Relaxed point defects in La2CdPdO6 (P21/c)

Each is one defect in a periodic cell, named by the atoms that it adds and removes. Nearby atoms may have rearranged, and its site needn't be the most stable one. Unless it was free, the lattice is the bulk crystal's, which may come from another functional.

Pd in place of one La atom (Cd8La15O48Pd9, charge +1), loosely relaxed in r2SCAN:
80
Lattice="-11.2914 0 -0.0179 -5.6328 5.9394 8.0776 5.6328 5.9394 -8.0776" pbc="T T T"
Cd -0.104 5.926 -8.063
La -2.965 5.516 -6.118
La 2.719 5.687 -6.118
O -6.26 6.166 -5.906
O -0.727 6.199 -5.88
O 1.083 4.354 -4.667
O 1.501 7.163 -4.724
O -4.845 4.187 -4.387
O -3.899 6.868 -4.428
Cd -2.805 8.831 -4.075
Pd -5.69 6.03 -3.958
Pd 0.082 5.957 -4.034
Cd -8.426 8.742 -4.008
Cd -8.454 3.251 -3.892
O -6.36 7.893 -3.767
O -1.492 4.757 -3.504
O -0.992 7.568 -3.431
O -7.512 5.331 -3.323
O 0.95 5.615 -2.169
O -4.993 5.744 -2.109
La -5.674 9.311 -2.054
La -0.139 3.304 -1.958
La -5.681 3.367 -2.029
La -2.719 6.27 -2.041
O -9.138 8.285 -1.966
La -0.144 9.263 -2.001
O -9.156 2.659 -1.9
O -3.401 2.748 -1.95
O -3.381 8.649 -1.885
Pd -8.468 6.335 -1.581
O -6.98 7.566 -0.751
O -7.614 4.729 -0.587
O -7.512 10.509 -0.62
O -6.846 1.917 -0.463
O -1.814 4.661 -0.473
O -1.831 10.617 -0.473
O -1.22 1.825 -0.416
O -1.144 7.852 -0.326
Pd -8.46 8.797 -0.116
Pd -8.522 2.983 -0.042
Pd -2.841 2.96 -0.026
Cd -0.007 5.924 -0.038
Cd -5.633 5.962 -0.005
Pd -2.838 8.923 0.03
Cd -11.266 11.858 -0.007
O -9.307 6.986 0.188
O -4.545 9.961 0.341
O -3.885 1.274 0.378
O -10.177 4.028 0.391
O -4.488 4.065 0.368
O -10.088 9.891 0.402
O -9.451 1.265 0.507
O -3.843 7.251 0.567
O -7.782 9.091 1.779
O -2.253 3.16 1.883
O -7.875 3.259 1.858
La -11.214 2.612 2.024
La -5.546 2.64 1.976
La -11.345 8.583 2.042
O -2.294 9.233 1.975
La -8.534 5.548 2.069
La -2.907 5.533 2.087
O -11.873 6.212 2.096
O -6.23 6.168 2.141
La -5.426 8.531 2.114
O -4.585 4.237 3.57
O -10.234 4.296 3.557
O -9.636 7.065 3.559
O -3.963 7.053 3.686
Pd -11.284 5.978 3.998
Cd -8.446 8.929 3.965
Pd -5.607 5.917 4.054
O -12.942 4.858 4.349
O -7.267 4.811 4.449
O -6.63 7.61 4.531
O -12.302 7.722 4.458
O -4.984 5.633 5.95
O -10.715 5.747 5.918
La -13.98 6.34 5.935
La -8.382 6.306 6.027

Pd in place of one Cd atom (Cd7La16O48Pd9, charge +2), loosely relaxed in r2SCAN:
80
Lattice="-11.2914 0 -0.0179 -5.6328 5.9394 8.0776 5.6328 5.9394 -8.0776" pbc="T T T"
O -6.236 6.16 -6.122
La -2.902 5.593 -6.033
La 2.691 5.581 -6.032
O -0.612 6.214 -5.939
O -4.638 4.234 -4.529
O 0.983 4.247 -4.527
O -4 7.03 -4.475
O 1.639 7.031 -4.429
Pd -5.636 5.925 -4.103
Pd -0.01 5.943 -4.036
Cd -2.829 8.908 -4.047
O -7.3 4.861 -3.689
O -1.667 4.86 -3.636
O -6.638 7.631 -3.64
O -1.024 7.618 -3.538
O -5.099 5.734 -2.186
O 0.614 5.689 -2.146
La -8.383 6.289 -2.072
La -5.734 3.302 -2.041
La -0.105 3.344 -2.031
La -2.72 6.311 -2.03
La -0.096 9.246 -2.022
La -5.733 9.255 -2.044
O -9.107 2.716 -1.933
O -3.427 2.671 -1.884
O -9.091 8.649 -1.914
O -3.402 8.709 -1.882
O -7.433 10.577 -0.558
O -6.881 1.836 -0.475
O -7.466 4.599 -0.489
O -1.787 4.607 -0.531
O -1.679 10.715 -0.457
O -1.07 1.741 -0.42
O -6.885 7.812 -0.41
O -1.167 7.817 -0.412
Pd -8.515 2.944 -0.048
Pd -2.799 2.923 0.013
Cd -11.29 5.937 -0.017
Cd -5.644 5.939 -0.01
Pd -2.776 8.932 0.027
Pd -8.488 8.95 -0.03
Cd -5.644 11.876 -0.01
Pd -0.001 11.875 -0.001
O -9.61 1.155 0.435
O -10.126 4.055 0.392
O -4.404 4.062 0.387
O -10.216 10.134 0.397
O -3.857 1.299 0.537
O -9.502 7.268 0.511
O -3.822 7.275 0.475
O -4.406 10.042 0.462
O -7.89 3.164 1.863
O -2.197 3.226 1.895
O -7.858 9.204 1.865
O -2.18 9.16 1.913
La -11.196 2.626 2.002
La -5.555 2.619 2.025
La -8.569 5.567 2.01
La -11.177 8.535 2.014
La -5.552 8.576 2.023
La -2.905 5.581 2.055
O -11.905 6.189 2.129
O -6.189 6.142 2.166
O -10.268 4.257 3.516
O -4.652 4.244 3.62
O -9.62 7.016 3.616
O -3.989 7.015 3.667
Cd -2.815 2.969 4.037
Pd -11.276 5.934 4.019
Cd -14.105 8.906 4.02
Cd -8.461 8.908 4.029
Pd -5.653 5.951 4.083
O -12.925 4.844 4.413
O -7.291 4.847 4.45
O -12.27 7.629 4.51
O -6.65 7.644 4.51
O -10.675 5.659 5.92
La -13.98 6.299 6.012
La -8.386 6.279 6.016
O -5.053 5.714 6.101
